Relaxed structures from a DFT study of an adatom of S on free-standing monolayer TiS3

They can include metastable forms and reference structures, such as a clean host or a free molecule. Learned potentials proposed many of the starting structures, and made any amorphous part.

A slab (S145Ti48, charge -2), relaxed in r2SCAN+rVV10:
193
Lattice="20.407 0 0 0 20.027 0 0 0 22" pbc="T T F"
S 3.406 1.485 7.107
S 6.804 1.48 7.118
S 10.202 1.48 7.118
S 13.6 1.485 7.108
S 17.008 1.475 7.123
S 20.405 1.475 7.123
S 3.404 3.521 7.115
S 6.803 3.516 7.114
S 10.203 3.516 7.114
S 13.602 3.521 7.116
S 17.01 3.511 7.116
S 20.403 3.511 7.116
S 0 6.484 7.112
S 3.403 6.49 7.109
S 6.803 6.488 7.114
S 10.202 6.488 7.114
S 13.602 6.49 7.109
S 17.005 6.484 7.112
S 0 8.52 7.108
S 3.402 8.526 7.113
S 6.803 8.524 7.112
S 10.203 8.524 7.113
S 13.603 8.526 7.113
S 17.005 8.52 7.108
S 0 11.495 7.112
S 3.403 11.498 7.113
S 6.802 11.496 7.117
S 10.202 11.496 7.117
S 13.602 11.498 7.112
S 17.005 11.495 7.113
S 0.001 13.532 7.112
S 3.403 13.534 7.118
S 6.803 13.532 7.118
S 10.202 13.532 7.118
S 13.602 13.534 7.118
S 17.004 13.531 7.112
S 3.395 16.504 7.125
S 6.801 16.5 7.121
S 10.205 16.5 7.121
S 13.61 16.504 7.126
S 17.009 16.504 7.141
S 20.404 16.504 7.14
S 0 18.541 7.141
S 3.396 18.54 7.134
S 6.8 18.536 7.12
S 10.206 18.536 7.12
S 13.61 18.54 7.135
S 17.006 18.54 7.141
Ti 1.706 2.504 8.616
Ti 5.104 2.5 8.622
Ti 8.503 2.5 8.622
Ti 11.902 2.5 8.622
Ti 15.3 2.505 8.616
Ti 18.706 2.491 8.632
Ti 1.701 7.506 8.616
Ti 5.102 7.506 8.619
Ti 8.503 7.507 8.62
Ti 11.903 7.506 8.619
Ti 15.304 7.505 8.616
Ti 18.706 7.504 8.616
Ti 1.701 12.513 8.619
Ti 5.102 12.513 8.623
Ti 8.503 12.513 8.624
Ti 11.903 12.513 8.623
Ti 15.304 12.513 8.619
Ti 18.706 12.512 8.617
Ti 1.7 17.519 8.642
Ti 5.102 17.518 8.629
Ti 8.503 17.519 8.626
Ti 11.904 17.518 8.63
Ti 15.306 17.519 8.643
Ti 18.707 17.523 8.645
S 1.718 0.007 9.517
S 15.289 0.007 9.517
S 1.701 5.006 9.51
S 5.103 5.003 9.511
S 8.503 5.003 9.512
S 11.903 5.003 9.512
S 15.304 5.006 9.511
S 18.706 4.994 9.514
S 1.701 10.009 9.508
S 5.102 10.009 9.511
S 8.503 10.01 9.513
S 11.903 10.009 9.512
S 15.304 10.009 9.508
S 18.706 10.005 9.506
S 1.701 15.017 9.52
S 5.101 15.015 9.519
S 8.503 15.016 9.518
S 11.904 15.015 9.519
S 15.304 15.016 9.52
S 18.706 15.01 9.518
S 5.104 20.023 9.518
S 8.503 20.023 9.515
S 11.903 20.023 9.518
S 18.706 19.993 9.546
S 0.013 2.504 10.383
S 3.404 2.502 10.388
S 6.803 2.5 10.388
S 10.203 2.5 10.388
S 13.602 2.502 10.388
S 16.993 2.504 10.383
S 0.001 7.505 10.379
S 3.401 7.506 10.382
S 6.802 7.507 10.385
S 10.203 7.507 10.385
S 13.604 7.506 10.383
S 17.005 7.505 10.379
S 0.001 12.507 10.382
S 3.4 12.511 10.386
S 6.802 12.512 10.388
S 10.203 12.512 10.388
S 13.605 12.511 10.386
S 17.005 12.507 10.382
S 0.001 17.524 10.419
S 3.405 17.519 10.4
S 6.803 17.519 10.392
S 10.202 17.519 10.392
S 13.601 17.519 10.4
S 17.005 17.524 10.419
Ti 0.059 0.002 11.281
Ti 3.415 -0.001 11.292
Ti 16.947 -0.001 11.28
Ti 0 5.005 11.279
Ti 3.402 5.005 11.276
Ti 6.802 5.004 11.278
Ti 10.203 5.004 11.278
Ti 13.604 5.005 11.277
Ti 17.006 5.005 11.28
Ti -0.001 10.006 11.273
Ti 3.4 10.008 11.275
Ti 6.802 10.009 11.278
Ti 10.203 10.009 11.278
Ti 13.605 10.008 11.275
Ti 17.006 10.006 11.273
Ti -0.002 14.997 11.285
Ti 3.399 15.012 11.287
Ti 6.802 15.016 11.283
Ti 10.203 15.016 11.283
Ti 13.606 15.012 11.287
Ti 17.007 14.996 11.285
Ti 6.806 20.024 11.282
Ti 10.2 20.023 11.282
Ti 13.591 20.024 11.292
S 18.703 1.103 12.633
S 18.705 16.016 12.748
S 1.713 1.012 12.815
S 5.112 1.018 12.792
S 8.503 1.015 12.788
S 11.894 1.017 12.791
S 15.29 1.012 12.812
S 1.703 3.982 12.774
S 5.101 3.987 12.783
S 8.503 3.986 12.783
S 11.904 3.987 12.783
S 15.303 3.983 12.775
S 18.707 4.011 12.817
S 1.699 6.018 12.79
S 5.102 6.023 12.782
S 8.503 6.022 12.784
S 11.904 6.023 12.783
S 15.306 6.019 12.789
S 18.706 6.05 12.753
S 1.701 8.984 12.774
S 5.101 8.991 12.782
S 8.503 8.99 12.783
S 11.905 8.99 12.782
S 15.305 8.985 12.775
S 18.706 8.998 12.792
S 1.697 11.02 12.784
S 5.099 11.027 12.782
S 8.503 11.026 12.784
S 11.906 11.027 12.782
S 15.308 11.02 12.784
S 18.706 11.035 12.765
S 1.707 13.984 12.788
S 5.105 13.996 12.79
S 8.503 13.997 12.787
S 11.9 13.995 12.79
S 15.299 13.983 12.789
S 18.707 13.983 12.801
S 1.692 16.02 12.796
S 5.099 16.032 12.79
S 8.502 16.033 12.789
S 11.905 16.032 12.789
S 15.312 16.019 12.795
S 1.716 19.003 12.787
S 5.111 19.008 12.795
S 8.503 19.006 12.789
S 11.896 19.007 12.796
S 15.295 19.003 12.791
S 18.719 19.1 12.999
S 18.746 18.62 14.893

A slab (S145Ti48, charge -2), relaxed in r2SCAN+rVV10:
193
Lattice="20.407 0 0 0 20.027 0 0 0 22" pbc="T T F"
S 0.002 6.483 7.449
S 0.003 8.52 7.445
S 17.006 8.519 7.444
S 0.003 11.49 7.441
S 3.409 11.49 7.45
S 13.6 11.491 7.45
S 17.006 11.489 7.443
S 17.006 13.525 7.45
S 0.003 16.493 7.449
S 0.001 1.48 7.461
S 3.4 1.473 7.468
S 6.801 1.472 7.472
S 10.204 1.472 7.473
S 13.605 1.474 7.469
S 17.003 1.48 7.463
S 0.003 3.517 7.453
S 3.403 3.51 7.466
S 6.803 3.508 7.47
S 10.206 3.508 7.471
S 13.606 3.511 7.471
S 17.003 3.516 7.454
S 3.408 6.48 7.453
S 6.806 6.479 7.459
S 10.203 6.479 7.46
S 13.602 6.48 7.452
S 17.007 6.483 7.451
S 3.409 8.517 7.45
S 6.806 8.516 7.458
S 10.203 8.515 7.458
S 13.6 8.517 7.452
S 6.806 11.492 7.457
S 10.203 11.492 7.458
S 0 13.526 7.451
S 3.406 13.527 7.451
S 6.805 13.529 7.459
S 10.203 13.529 7.459
S 13.601 13.528 7.452
S 3.402 16.498 7.466
S 6.802 16.501 7.469
S 10.204 16.5 7.471
S 13.604 16.499 7.468
S 17.002 16.492 7.453
S 0 18.529 7.461
S 3.399 18.535 7.466
S 6.801 18.537 7.471
S 10.204 18.537 7.472
S 13.605 18.535 7.469
S 17.003 18.529 7.462
Ti 1.699 2.502 8.969
Ti 5.1 2.492 8.976
Ti 8.503 2.491 8.977
Ti 11.906 2.491 8.977
Ti 15.307 2.502 8.972
Ti 18.707 2.504 8.955
Ti 1.704 7.503 8.952
Ti 5.104 7.499 8.963
Ti 8.504 7.498 8.966
Ti 11.905 7.499 8.963
Ti 15.305 7.503 8.953
Ti 18.708 7.505 8.955
Ti 1.703 12.504 8.951
Ti 5.103 12.509 8.962
Ti 8.504 12.51 8.965
Ti 11.905 12.509 8.963
Ti 15.304 12.505 8.952
Ti 18.707 12.503 8.954
Ti 1.699 17.506 8.968
Ti 5.1 17.517 8.975
Ti 8.503 17.517 8.977
Ti 11.906 17.517 8.976
Ti 15.307 17.507 8.971
Ti 18.707 17.504 8.954
S 1.704 10.004 9.846
S 15.305 10.004 9.846
S 18.708 10.004 9.845
S 1.699 5.004 9.86
S 5.103 4.996 9.861
S 8.504 4.995 9.863
S 11.906 4.996 9.862
S 15.311 5.004 9.862
S 18.708 5.002 9.858
S 5.105 10.004 9.851
S 8.504 10.004 9.854
S 11.904 10.004 9.852
S 1.698 15.004 9.858
S 5.102 15.012 9.86
S 8.504 15.013 9.862
S 11.905 15.013 9.861
S 15.31 15.004 9.86
S 18.707 15.006 9.856
S 1.682 20.017 9.871
S 5.09 20.017 9.872
S 8.501 20.018 9.874
S 11.911 20.018 9.874
S 15.316 20.017 9.872
S 18.703 20.017 9.85
S 3.395 2.494 10.738
S 6.8 2.492 10.742
S 10.206 2.492 10.742
S 13.611 2.494 10.74
S 17.012 2.516 10.729
S 20.405 2.515 10.726
S 0.008 7.51 10.712
S 3.401 7.502 10.724
S 6.803 7.5 10.729
S 10.205 7.5 10.73
S 13.607 7.502 10.725
S 17.001 7.511 10.713
S 0.008 12.497 10.711
S 3.401 12.506 10.723
S 6.803 12.508 10.728
S 10.205 12.508 10.729
S 13.607 12.506 10.724
S 17.001 12.498 10.712
S 3.394 17.514 10.737
S 6.799 17.516 10.741
S 10.205 17.516 10.742
S 13.611 17.514 10.739
S 17.011 17.492 10.728
S 20.404 17.492 10.725
Ti 3.397 5.004 11.623
Ti 6.802 4.999 11.627
Ti 10.206 4.999 11.627
Ti 13.611 5.004 11.624
Ti 17.018 5.023 11.638
Ti 20.398 5.022 11.636
Ti 3.401 10.004 11.613
Ti 6.803 10.004 11.619
Ti 10.205 10.004 11.619
Ti 13.608 10.004 11.614
Ti 17.011 10.004 11.616
Ti 20.404 10.004 11.615
Ti 3.397 15.004 11.622
Ti 6.801 15.01 11.626
Ti 10.205 15.01 11.626
Ti 13.61 15.004 11.623
Ti 17.018 14.985 11.636
Ti 20.398 14.986 11.634
Ti 3.386 20.017 11.635
Ti 6.796 20.017 11.637
Ti 10.207 20.017 11.637
Ti 13.617 20.017 11.638
Ti 17.014 20.017 11.63
Ti 20.394 20.017 11.63
S 18.695 1.362 12.974
S 18.71 13.869 13.048
S 18.694 18.645 12.973
S 1.667 1.006 13.14
S 5.086 1.009 13.141
S 8.5 1.009 13.142
S 11.914 1.008 13.144
S 15.331 1.009 13.138
S 1.701 3.985 13.121
S 5.099 3.984 13.13
S 8.504 3.982 13.133
S 11.909 3.983 13.13
S 15.309 3.989 13.127
S 1.701 6.021 13.144
S 5.102 6.02 13.13
S 8.504 6.018 13.132
S 11.907 6.019 13.132
S 15.308 6.025 13.14
S 18.709 6.138 13.051
S 1.702 8.985 13.116
S 5.102 8.987 13.122
S 8.505 8.986 13.124
S 11.908 8.985 13.121
S 15.308 8.989 13.121
S 18.709 8.981 13.122
S 1.701 11.021 13.119
S 5.101 11.023 13.121
S 8.504 11.022 13.124
S 11.907 11.021 13.123
S 15.307 11.025 13.115
S 18.707 11.028 13.123
S 1.701 13.985 13.138
S 5.101 13.989 13.129
S 8.503 13.99 13.131
S 11.906 13.988 13.129
S 15.308 13.987 13.145
S 1.7 16.021 13.122
S 5.099 16.025 13.128
S 8.503 16.026 13.132
S 11.908 16.024 13.131
S 15.308 16.023 13.119
S 1.667 18.999 13.138
S 5.085 18.999 13.142
S 8.5 18.999 13.142
S 11.913 18.998 13.142
S 15.331 19.003 13.144
S 18.708 4.084 13.228
S 18.707 15.924 13.228
S 18.731 20.017 14.559

A slab (S145Ti48, charge +2), relaxed in HSE06:
193
Lattice="20.373 0 0 0 20.0266 0 0 0 22" pbc="T T F"
S 3.403 13.47 6.741
S 13.575 13.471 6.74
S 3.402 16.542 6.745
S 13.572 16.543 6.74
S 3.382 1.492 6.805
S 6.784 1.491 6.795
S 10.188 1.491 6.795
S 13.59 1.494 6.803
S 16.98 1.483 6.819
S 20.366 1.484 6.819
S 3.38 3.514 6.814
S 6.783 3.513 6.798
S 10.187 3.513 6.797
S 13.59 3.515 6.814
S 16.982 3.505 6.822
S 20.364 3.505 6.824
S 3.382 6.473 6.814
S 6.785 6.474 6.797
S 10.189 6.474 6.798
S 13.592 6.474 6.814
S 16.982 6.483 6.824
S 20.365 6.483 6.823
S 3.382 8.494 6.804
S 6.784 8.496 6.795
S 10.188 8.496 6.794
S 13.591 8.495 6.804
S 16.98 8.505 6.82
S 20.367 8.505 6.822
S 3.4 11.449 6.775
S 13.577 11.449 6.775
S 6.795 11.47 6.758
S 10.182 11.47 6.758
S 16.984 11.484 6.788
S 20.367 11.484 6.787
S 0.002 13.507 6.78
S 6.793 13.494 6.757
S 10.182 13.495 6.755
S 16.976 13.507 6.78
S 0.002 16.506 6.779
S 6.79 16.519 6.758
S 10.18 16.518 6.756
S 16.974 16.505 6.781
S 6.794 18.543 6.76
S 10.18 18.543 6.758
S 16.984 18.528 6.786
S 20.367 18.53 6.79
S 3.399 18.564 6.774
S 13.575 18.565 6.774
Ti 1.717 12.477 8.245
Ti 5.109 12.475 8.243
Ti 8.489 12.485 8.243
Ti 11.868 12.478 8.242
Ti 15.26 12.477 8.246
Ti 1.715 17.536 8.247
Ti 5.108 17.538 8.245
Ti 8.487 17.528 8.244
Ti 11.866 17.535 8.242
Ti 15.259 17.538 8.244
Ti 1.69 2.495 8.301
Ti 5.088 2.5 8.283
Ti 8.486 2.5 8.276
Ti 11.883 2.499 8.282
Ti 15.282 2.495 8.3
Ti 18.673 2.49 8.308
Ti 1.691 7.492 8.301
Ti 5.089 7.487 8.282
Ti 8.487 7.488 8.276
Ti 11.884 7.488 8.282
Ti 15.283 7.492 8.301
Ti 18.673 7.497 8.309
Ti 18.676 12.511 8.267
Ti 18.675 17.501 8.268
S 1.836 15.008 9.031
S 15.136 15.009 9.028
S 5.114 15.007 9.118
S 8.488 15.007 9.124
S 11.863 15.007 9.118
S 1.689 4.994 9.205
S 5.087 4.993 9.192
S 8.486 4.994 9.185
S 11.886 4.994 9.192
S 15.284 4.994 9.204
S 18.673 4.994 9.21
S 1.691 10.014 9.188
S 5.094 9.996 9.17
S 8.487 9.997 9.164
S 11.881 9.996 9.169
S 15.284 10.015 9.187
S 18.675 10.029 9.2
S 18.68 15.006 9.194
S 1.69 20 9.188
S 5.092 20.017 9.171
S 8.486 20.017 9.164
S 11.88 20.017 9.169
S 15.284 20 9.186
S 18.674 19.984 9.199
S 3.394 2.486 10.05
S 6.789 2.49 10.038
S 10.183 2.49 10.038
S 13.579 2.485 10.048
S 3.395 7.502 10.049
S 6.79 7.497 10.038
S 10.183 7.497 10.038
S 13.579 7.503 10.048
S 0.007 12.538 10.034
S 3.412 12.504 10.007
S 6.795 12.503 10.007
S 10.18 12.504 10.006
S 13.562 12.506 10.006
S 16.973 12.537 10.033
S 0.005 17.473 10.038
S 3.411 17.51 10.01
S 6.795 17.51 10.008
S 10.179 17.51 10.007
S 13.561 17.508 10.006
S 16.971 17.474 10.032
S 16.978 2.474 10.068
S 20.366 2.475 10.069
S 16.979 7.514 10.069
S 20.367 7.513 10.07
Ti 0.28 15.004 10.694
Ti 16.702 15.007 10.677
Ti 6.789 4.993 10.946
Ti 10.183 4.993 10.945
Ti 3.403 9.999 10.934
Ti 6.795 9.995 10.925
Ti 10.181 9.996 10.925
Ti 13.572 10.002 10.934
Ti 3.503 15.008 10.88
Ti 6.821 15.007 10.89
Ti 10.165 15.007 10.891
Ti 13.486 15.007 10.89
Ti 3.402 20.015 10.936
Ti 6.794 20.019 10.926
Ti 10.18 20.018 10.925
Ti 13.571 20.014 10.932
Ti 3.393 4.994 10.956
Ti 13.579 4.994 10.955
Ti 16.975 4.995 10.968
Ti 20.369 4.995 10.968
Ti 0.003 10.021 10.959
Ti 16.973 10.022 10.959
Ti 0.001 19.996 10.958
Ti 16.972 19.996 10.957
S 1.705 13.99 12.331
S 15.272 13.991 12.32
S 18.671 15.041 12.274
S 1.705 16.012 12.337
S 15.267 16.016 12.327
S 1.703 0.989 12.424
S 5.096 0.995 12.418
S 8.487 0.997 12.413
S 11.876 0.995 12.415
S 15.269 0.987 12.422
S 1.699 3.982 12.445
S 5.095 3.982 12.434
S 8.487 3.982 12.429
S 11.879 3.982 12.433
S 15.274 3.981 12.443
S 1.699 6.005 12.447
S 5.095 6.005 12.434
S 8.486 6.005 12.428
S 11.877 6.005 12.433
S 15.272 6.004 12.446
S 18.672 6.01 12.447
S 1.705 8.995 12.419
S 5.098 8.992 12.417
S 8.489 8.99 12.412
S 11.879 8.993 12.416
S 15.271 8.998 12.418
S 1.708 11.018 12.439
S 5.099 11.015 12.41
S 8.486 11.014 12.408
S 11.874 11.016 12.41
S 15.265 11.02 12.441
S 18.674 11.114 12.385
S 5.115 13.993 12.382
S 8.489 13.993 12.38
S 11.861 13.993 12.385
S 5.119 16.02 12.383
S 8.489 16.019 12.381
S 11.858 16.02 12.385
S 18.673 18.909 12.388
S 1.707 18.993 12.435
S 5.099 18.999 12.411
S 8.487 19.001 12.408
S 11.876 18.999 12.409
S 15.267 18.991 12.432
S 18.672 0.909 12.486
S 18.673 3.984 12.452
S 18.675 9.088 12.492
S 18.449 14.95 14.295
S 20.072 14.97 15.26

A slab (S145Ti48, charge +2), relaxed in HSE06:
193
Lattice="20.373 0 0 0 20.0266 0 0 0 22" pbc="T T F"
S 10.192 11.466 7.049
S 0.002 13.493 7.029
S 3.412 13.492 7.04
S 6.81 13.469 7.026
S 10.192 13.491 7.049
S 13.574 13.466 7.028
S 16.97 13.482 7.038
S 0 1.485 7.132
S 3.387 1.485 7.125
S 6.782 1.491 7.11
S 10.185 1.491 7.105
S 13.588 1.495 7.106
S 16.985 1.493 7.12
S 0.002 3.507 7.136
S 3.386 3.507 7.13
S 6.779 3.512 7.116
S 10.184 3.513 7.105
S 13.59 3.517 7.112
S 16.989 3.514 7.129
S 0.002 6.479 7.125
S 3.389 6.478 7.117
S 6.784 6.468 7.108
S 10.188 6.472 7.096
S 13.592 6.47 7.107
S 16.989 6.477 7.118
S 0.003 8.5 7.111
S 3.391 8.5 7.109
S 6.786 8.49 7.095
S 10.187 8.494 7.094
S 13.589 8.491 7.094
S 16.987 8.499 7.107
S 6.805 11.447 7.056
S 13.579 11.444 7.06
S 0.004 11.47 7.072
S 3.396 11.469 7.055
S 16.985 11.461 7.066
S -0.001 16.515 7.085
S 3.39 16.517 7.078
S 6.787 16.538 7.057
S 10.188 16.523 7.067
S 13.586 16.544 7.06
S 16.976 16.535 7.07
S 0.005 18.539 7.13
S 3.385 18.54 7.114
S 10.188 18.548 7.068
S 6.786 18.561 7.088
S 13.59 18.567 7.087
S 16.99 18.558 7.117
Ti 1.705 12.498 8.528
Ti 5.117 12.467 8.521
Ti 8.502 12.474 8.535
Ti 11.876 12.473 8.537
Ti 15.261 12.464 8.525
Ti 18.681 12.493 8.531
Ti 1.697 2.496 8.618
Ti 5.089 2.497 8.604
Ti 8.486 2.501 8.589
Ti 11.883 2.503 8.587
Ti 15.281 2.504 8.598
Ti 18.678 2.498 8.616
Ti 1.698 7.498 8.602
Ti 5.091 7.491 8.591
Ti 8.489 7.486 8.579
Ti 11.885 7.486 8.578
Ti 15.285 7.492 8.588
Ti 18.681 7.498 8.602
Ti 1.706 17.495 8.573
Ti 5.108 17.528 8.562
Ti 8.496 17.534 8.553
Ti 11.875 17.538 8.554
Ti 15.264 17.54 8.564
Ti 18.669 17.508 8.566
S 5.21 14.998 9.331
S 15.154 14.998 9.322
S 1.709 15 9.405
S 8.507 15.008 9.416
S 11.875 15.009 9.418
S 18.618 15.019 9.358
S 1.696 4.998 9.512
S 5.087 4.994 9.503
S 8.487 4.993 9.492
S 11.886 4.995 9.491
S 15.286 4.998 9.501
S 18.68 4.999 9.512
S 1.697 10.034 9.481
S 5.093 10.008 9.468
S 8.493 9.997 9.461
S 11.885 9.998 9.462
S 15.287 10.01 9.471
S 18.683 10.032 9.483
S 1.691 19.986 9.519
S 5.083 20 9.495
S 8.487 20.016 9.476
S 11.884 20.018 9.475
S 15.285 20.008 9.492
S 18.68 19.993 9.518
S 10.186 2.491 10.348
S 6.793 7.503 10.344
S 10.188 7.499 10.339
S 13.583 7.504 10.343
S 3.404 12.529 10.295
S 6.805 12.506 10.294
S 10.19 12.508 10.303
S 13.576 12.506 10.297
S 16.987 12.532 10.304
S 0.014 12.573 10.314
S 6.798 17.504 10.321
S 10.187 17.512 10.318
S 13.577 17.509 10.323
S 0.002 2.486 10.382
S 3.394 2.48 10.374
S 6.791 2.486 10.356
S 13.581 2.491 10.352
S 16.975 2.488 10.368
S 0.004 7.524 10.366
S 3.395 7.515 10.359
S 16.981 7.516 10.356
S 0.007 17.472 10.403
S 3.381 17.464 10.358
S 16.999 17.471 10.361
Ti 3.612 15.001 10.988
Ti 16.737 15.001 10.962
Ti 20.299 15.128 11.025
Ti 10.185 -0.002 11.235
Ti 13.572 0 11.242
Ti 10.186 4.998 11.25
Ti 3.399 10.021 11.241
Ti 6.797 10 11.224
Ti 10.188 9.995 11.223
Ti 13.579 9.999 11.225
Ti 16.98 10.012 11.242
Ti 6.859 15.021 11.18
Ti 10.186 15.02 11.193
Ti 13.509 15.024 11.186
Ti 6.798 20.019 11.242
Ti 0 0.016 11.288
Ti 16.966 0.011 11.264
Ti 0.002 5.013 11.274
Ti 3.397 5.004 11.268
Ti 6.792 4.998 11.255
Ti 13.581 5.001 11.254
Ti 16.978 5.009 11.267
Ti 0.007 10.041 11.251
Ti 3.402 20.014 11.27
S 5.147 13.982 12.593
S 15.237 13.987 12.594
S 18.64 14.265 12.566
S 1.767 14.378 12.601
S 15.387 16.003 12.643
S 5.102 0.993 12.739
S 8.49 0.999 12.726
S 11.878 1.002 12.726
S 15.265 1.004 12.741
S 5.096 3.99 12.745
S 8.491 3.988 12.737
S 11.885 3.989 12.736
S 15.278 3.993 12.741
S 5.1 6.013 12.745
S 8.491 6.011 12.735
S 11.882 6.012 12.734
S 15.274 6.015 12.744
S 18.673 6.035 12.743
S 5.099 8.999 12.708
S 8.491 8.995 12.711
S 11.886 8.995 12.712
S 15.278 8.997 12.71
S 18.679 9.048 12.742
S 1.701 9.058 12.742
S 5.103 11.022 12.722
S 8.493 11.018 12.703
S 11.885 11.018 12.703
S 15.279 11.019 12.722
S 1.709 11.086 12.709
S 18.675 11.073 12.712
S 8.512 13.995 12.666
S 11.865 13.997 12.67
S 4.999 15.999 12.655
S 8.479 16.022 12.695
S 11.895 16.024 12.699
S 1.696 18.972 12.736
S 5.108 18.996 12.738
S 8.495 19.002 12.719
S 11.878 19.006 12.718
S 15.264 19.007 12.732
S 1.708 0.972 12.781
S 18.664 1.023 12.751
S 1.699 4 12.755
S 18.674 4.012 12.764
S 1.703 6.024 12.753
S 18.66 19.027 12.76
S 19.209 16.055 13.4
S 1.896 15.748 14.146
S 0.064 15.501 14.974

A slab (S145Ti48, charge +1, net moment 1 μB), relaxed in HSE06:
193
Lattice="20.373 0 0 0 20.0266 0 0 0 22" pbc="T T F"
S 0.001 1.485 7.481
S 3.394 1.479 7.486
S 6.79 1.478 7.488
S 10.187 1.478 7.489
S 13.584 1.479 7.487
S 16.976 1.484 7.483
S 0.001 3.509 7.474
S 3.395 3.503 7.485
S 6.79 3.502 7.487
S 10.187 3.502 7.487
S 13.583 3.503 7.487
S 16.975 3.508 7.475
S 0.001 6.489 7.465
S 3.402 6.486 7.467
S 6.794 6.486 7.474
S 10.185 6.486 7.475
S 13.577 6.486 7.468
S 16.977 6.489 7.466
S 0.002 8.512 7.46
S 3.402 8.51 7.465
S 6.794 8.509 7.473
S 10.185 8.509 7.473
S 13.576 8.51 7.466
S 16.976 8.512 7.46
S 0.001 11.495 7.459
S 3.402 11.497 7.465
S 6.794 11.498 7.472
S 10.185 11.498 7.473
S 13.576 11.497 7.466
S 16.976 11.495 7.46
S 0.001 13.519 7.464
S 3.402 13.521 7.467
S 6.794 13.522 7.474
S 10.185 13.522 7.474
S 13.577 13.521 7.467
S 16.977 13.519 7.464
S 0.001 16.499 7.472
S 3.395 16.504 7.484
S 6.79 16.506 7.486
S 10.187 16.506 7.486
S 13.583 16.504 7.486
S 16.975 16.5 7.474
S 0.001 18.523 7.479
S 3.394 18.528 7.485
S 6.791 18.529 7.487
S 10.188 18.529 7.488
S 13.584 18.528 7.487
S 16.976 18.524 7.481
Ti 1.701 7.503 8.945
Ti 15.277 7.503 8.946
Ti 18.676 7.505 8.948
Ti 1.701 12.505 8.945
Ti 15.277 12.505 8.945
Ti 18.675 12.504 8.947
Ti 1.695 2.502 8.967
Ti 5.091 2.492 8.971
Ti 8.488 2.492 8.971
Ti 11.886 2.492 8.971
Ti 15.282 2.501 8.969
Ti 18.676 2.502 8.956
Ti 5.095 7.499 8.956
Ti 8.489 7.499 8.959
Ti 11.883 7.499 8.956
Ti 5.095 12.508 8.955
Ti 8.489 12.508 8.959
Ti 11.883 12.508 8.956
Ti 1.695 17.506 8.965
Ti 5.091 17.516 8.97
Ti 8.489 17.516 8.97
Ti 11.886 17.516 8.971
Ti 15.282 17.507 8.968
Ti 18.676 17.506 8.954
S 1.7 10.004 9.849
S 15.278 10.004 9.849
S 18.676 10.004 9.848
S 1.695 5.004 9.864
S 5.093 4.996 9.865
S 8.489 4.995 9.866
S 11.885 4.996 9.865
S 15.283 5.004 9.865
S 18.676 5 9.862
S 5.096 10.004 9.855
S 8.489 10.004 9.858
S 11.882 10.004 9.855
S 1.695 15.004 9.862
S 5.094 15.012 9.864
S 8.489 15.012 9.865
S 11.885 15.012 9.864
S 15.283 15.004 9.864
S 18.675 15.008 9.86
S 1.677 20.017 9.881
S 5.082 20.017 9.875
S 8.487 20.017 9.876
S 11.891 20.017 9.876
S 15.294 20.017 9.882
S 18.673 20.017 9.864
S -0.001 2.514 10.715
S 3.39 2.494 10.724
S 6.789 2.492 10.725
S 10.188 2.492 10.726
S 13.587 2.494 10.725
S 16.981 2.514 10.717
S 0.008 7.51 10.695
S 3.395 7.502 10.707
S 6.791 7.5 10.713
S 10.187 7.5 10.713
S 13.583 7.502 10.708
S 16.971 7.51 10.696
S 0.007 12.498 10.695
S 3.395 12.506 10.707
S 6.791 12.507 10.712
S 10.187 12.507 10.713
S 13.583 12.506 10.707
S 16.971 12.498 10.695
S -0.001 17.495 10.713
S 3.39 17.514 10.723
S 6.789 17.515 10.725
S 10.188 17.515 10.725
S 13.587 17.514 10.724
S 16.982 17.495 10.715
Ti 3.392 5.005 11.617
Ti 6.79 4.999 11.62
Ti 10.188 4.999 11.621
Ti 13.586 5.005 11.618
Ti 16.987 5.023 11.629
Ti 20.364 5.023 11.628
Ti 3.395 10.004 11.607
Ti 6.791 10.004 11.612
Ti 10.187 10.004 11.612
Ti 13.583 10.004 11.607
Ti 16.981 10.005 11.608
Ti 20.371 10.005 11.607
Ti 3.392 15.003 11.616
Ti 6.79 15.008 11.619
Ti 10.188 15.008 11.62
Ti 13.586 15.003 11.617
Ti 16.987 14.986 11.628
Ti 20.364 14.986 11.627
Ti 3.384 20.016 11.629
Ti 6.787 20.017 11.629
Ti 10.189 20.017 11.629
Ti 13.592 20.017 11.63
Ti 16.987 20.017 11.636
Ti 20.36 20.016 11.637
S 18.667 1.351 12.957
S 18.677 6.133 13.018
S 18.677 13.88 13.021
S 18.667 18.658 12.96
S 1.673 1.001 13.113
S 5.081 1.002 13.112
S 8.487 1.002 13.112
S 11.892 1.002 13.113
S 15.3 1.002 13.114
S 1.697 3.996 13.096
S 5.09 3.991 13.103
S 8.489 3.989 13.105
S 11.888 3.991 13.103
S 15.281 3.996 13.097
S 1.698 6.019 13.112
S 5.093 6.014 13.102
S 8.489 6.012 13.104
S 11.885 6.014 13.103
S 15.281 6.02 13.113
S 1.697 8.993 13.089
S 5.092 8.992 13.094
S 8.489 8.992 13.097
S 11.886 8.992 13.094
S 15.281 8.993 13.089
S 18.676 8.99 13.094
S 1.698 11.016 13.089
S 5.092 11.016 13.094
S 8.489 11.016 13.096
S 11.886 11.016 13.094
S 15.281 11.016 13.09
S 18.676 11.02 13.094
S 1.697 13.989 13.11
S 5.092 13.993 13.101
S 8.489 13.995 13.103
S 11.885 13.993 13.102
S 15.281 13.989 13.112
S 1.697 16.013 13.095
S 5.09 16.017 13.102
S 8.489 16.019 13.104
S 11.888 16.017 13.103
S 15.282 16.013 13.096
S 1.671 19.006 13.115
S 5.081 19.005 13.112
S 8.487 19.005 13.112
S 11.892 19.005 13.113
S 15.301 19.006 13.116
S 18.675 4.099 13.201
S 18.676 15.915 13.194
S 18.697 20.02 14.541
